Relaxed surfaces of Ga2Te5 (Pnnm)

Miller indices refer to the conventional cell with roughly a = 7.0 Å, b = 16.8 Å, c = 4.2 Å. A slab's termination, or an adsorbate's site, needn't be the most stable one. Unless it was free, the lattice is the bulk crystal's, which may come from another functional.

A (010) slab (8 Ga and 20 Te atoms), relaxed in r2SCAN+rVV10:
28
Lattice="6.8392 0 0 0 8.218 0 0 0 30.6765" pbc="T T F"
Te 3.238 6.164 7.519
Te 1.659 0.063 8.166
Te 1.659 4.046 8.166
Te 5.181 0.017 10.338
Te 5.181 4.092 10.338
Ga 2.511 0.028 10.594
Ga 2.511 4.081 10.594
Ga 5.966 6.164 11.821
Ga 5.908 2.055 11.889
Te 1.739 2.055 12.14
Te 1.784 6.164 12.091
Te 4.96 6.164 14.197
Te 4.922 2.055 14.268
Te 0 0 15.338
Te 0 4.109 15.338
Te 1.918 6.164 16.408
Te 1.879 2.055 16.479
Te 5.1 6.164 18.536
Te 5.055 2.055 18.586
Ga 0.931 6.164 18.787
Ga 0.873 2.055 18.855
Ga 4.328 4.137 20.082
Ga 4.328 8.19 20.082
Te 1.658 4.126 20.339
Te 1.658 8.201 20.339
Te 5.181 4.172 22.511
Te 5.181 8.155 22.511
Te 3.601 2.055 23.158

A (010) slab (4 Ga and 10 Te atoms), relaxed in r2SCAN+rVV10 with the first 6 atoms held:
14
Lattice="4.109 0 0 0 6.8392 0 0 0 28.5997" pbc="T T F"
Te 0 5.192 11.436
Ga 0 2.53 11.737
Ga 2.055 5.949 12.96
Te 2.055 1.772 13.261
Te 2.055 4.947 15.338
Te 0 0 16.453
Te 0 5.436 7.32
Te 2.055 3.673 8.282
Te 0 1.568 9.333
Te 2.055 1.909 17.543
Te 2.055 5.032 19.615
Ga 2.055 0.843 19.889
Ga 0 4.327 21.225
Te 0 1.552 21.409

A (010) slab (4 Ga and 10 Te atoms), relaxed in r2SCAN+rVV10 with the first 6 atoms held:
14
Lattice="4.109 0 0 0 6.8392 0 0 0 28.5997" pbc="T T F"
Te 0 5.192 11.436
Ga 0 2.53 11.737
Ga 2.055 5.949 12.96
Te 2.055 1.772 13.261
Te 2.055 4.947 15.338
Te 0 0 16.453
Te 0 5.346 7.24
Te 2.055 3.724 8.406
Te 0 1.571 9.325
Te 2.055 1.9 17.562
Te 2.055 5.023 19.608
Ga 2.055 0.838 19.918
Ga 0 4.343 21.231
Te 0 1.543 21.441

A (110) slab (8 Ga and 20 Te atoms), relaxed in r2SCAN+rVV10:
28
Lattice="4.109 0 0 0 17.7842 0 0 0 27.4731" pbc="T T F"
Te 0 8.983 7.072
Te 2.055 5.367 8.318
Ga 2.055 7.99 8.284
Te 0 12.13 8.951
Te 2.055 13.845 10.242
Te 0 5.116 10.444
Te 2.055 1.526 10.454
Te 2.055 8.722 10.938
Ga 0 10.377 10.882
Ga 0 17.779 11.029
Te 0 15.452 11.891
Te 2.055 5.075 12.695
Ga 2.055 2.563 13.01
Te 0 11.781 13.235
Te 0 1.37 14.238
Ga 2.055 10.588 14.463
Te 2.055 8.076 14.778
Te 0 15.482 15.582
Ga 0 13.156 16.444
Te 2.055 4.429 16.536
Ga 0 2.774 16.591
Te 0 8.035 17.029
Te 2.055 11.625 17.019
Te 2.055 17.09 17.231
Te 0 1.02 18.522
Ga 2.055 5.16 19.189
Te 2.055 7.784 19.155
Te 0 4.167 20.401

A (100) slab (8 Ga and 20 Te atoms), relaxed in r2SCAN+rVV10:
28
Lattice="4.109 0 0 0 16.4165 0 0 0 28.3034" pbc="T T F"
Te 2.055 1.225 6.879
Te 0 4.977 7.239
Ga 2.055 3.622 7.993
Te 0 0.055 8.605
Te 0 7.089 10.406
Te 2.055 3.127 10.685
Te 2.055 15.571 10.732
Te 0 11.447 10.843
Ga 2.055 13.095 10.778
Ga 0 4.668 11.325
Te 2.055 8.11 12.346
Ga 0 11.526 13.593
Te 2.055 0.893 13.95
Te 0 4.897 14.071
Te 2.055 13.106 14.232
Te 0 9.101 14.353
Ga 2.055 3.318 14.711
Te 0 16.318 15.958
Ga 2.055 12.877 16.978
Te 2.055 3.239 17.46
Ga 0 4.886 17.525
Te 0 7.363 17.571
Te 0 11.336 17.619
Te 2.055 15.297 17.897
Te 2.055 8.263 19.698
Ga 0 11.831 20.31
Te 2.055 13.185 21.065
Te 0 9.433 21.424

A (031) slab (16 Ga and 40 Te atoms), relaxed in r2SCAN+rVV10:
56
Lattice="6.8392 0 0 0 20.5294 0 0 0 26.0645" pbc="T T F"
Te 1.675 10.109 7.03
Te 1.745 20.373 7.03
Te 1.707 4.073 7.505
Te 1.712 14.337 7.505
Te 3.327 8.217 8.156
Te 0.093 18.482 8.156
Te 5.073 1.472 8.488
Ga 0.925 1.796 8.49
Ga 4.03 3.888 8.467
Te 5.186 11.737 8.488
Ga 2.495 12.061 8.49
Ga 6.229 14.153 8.467
Te 5.596 5.759 9.108
Te 4.663 16.024 9.108
Te 1.741 7.439 10.286
Te 1.678 17.704 10.286
Ga 4.267 1.251 11.007
Ga 5.992 11.516 11.007
Te 1.623 1.56 11.091
Te 1.797 11.825 11.091
Te 3.8 5.185 11.287
Te 6.459 15.449 11.287
Te 5.245 9.076 11.71
Te 5.014 19.341 11.71
Ga 2.581 9.384 11.802
Ga 0.839 19.649 11.802
Te 5.329 3.071 12.523
Te 4.93 13.335 12.523
Te 1.51 5.122 13.542
Te 1.91 15.387 13.542
Ga 6.001 9.073 14.263
Ga 4.258 19.338 14.263
Te 1.825 9.382 14.354
Te 1.594 19.646 14.354
Te 3.04 3.008 14.777
Te 0.38 13.273 14.777
Te 5.217 6.633 14.974
Te 5.042 16.898 14.974
Ga 2.572 6.942 15.057
Ga 0.848 17.206 15.057
Te 5.098 0.754 15.778
Te 5.161 11.018 15.778
Te 1.243 2.434 16.957
Te 2.176 12.699 16.957
Ga 2.809 4.305 17.597
Ga 5.914 6.397 17.575
Te 1.767 6.721 17.577
Ga 0.611 14.57 17.597
Ga 4.344 16.662 17.575
Te 1.653 16.985 17.577
Te 6.747 10.241 17.909
Te 3.512 20.505 17.909
Te 5.132 4.12 18.559
Te 5.127 14.385 18.559
Te 5.095 8.349 19.035
Te 5.164 18.614 19.035
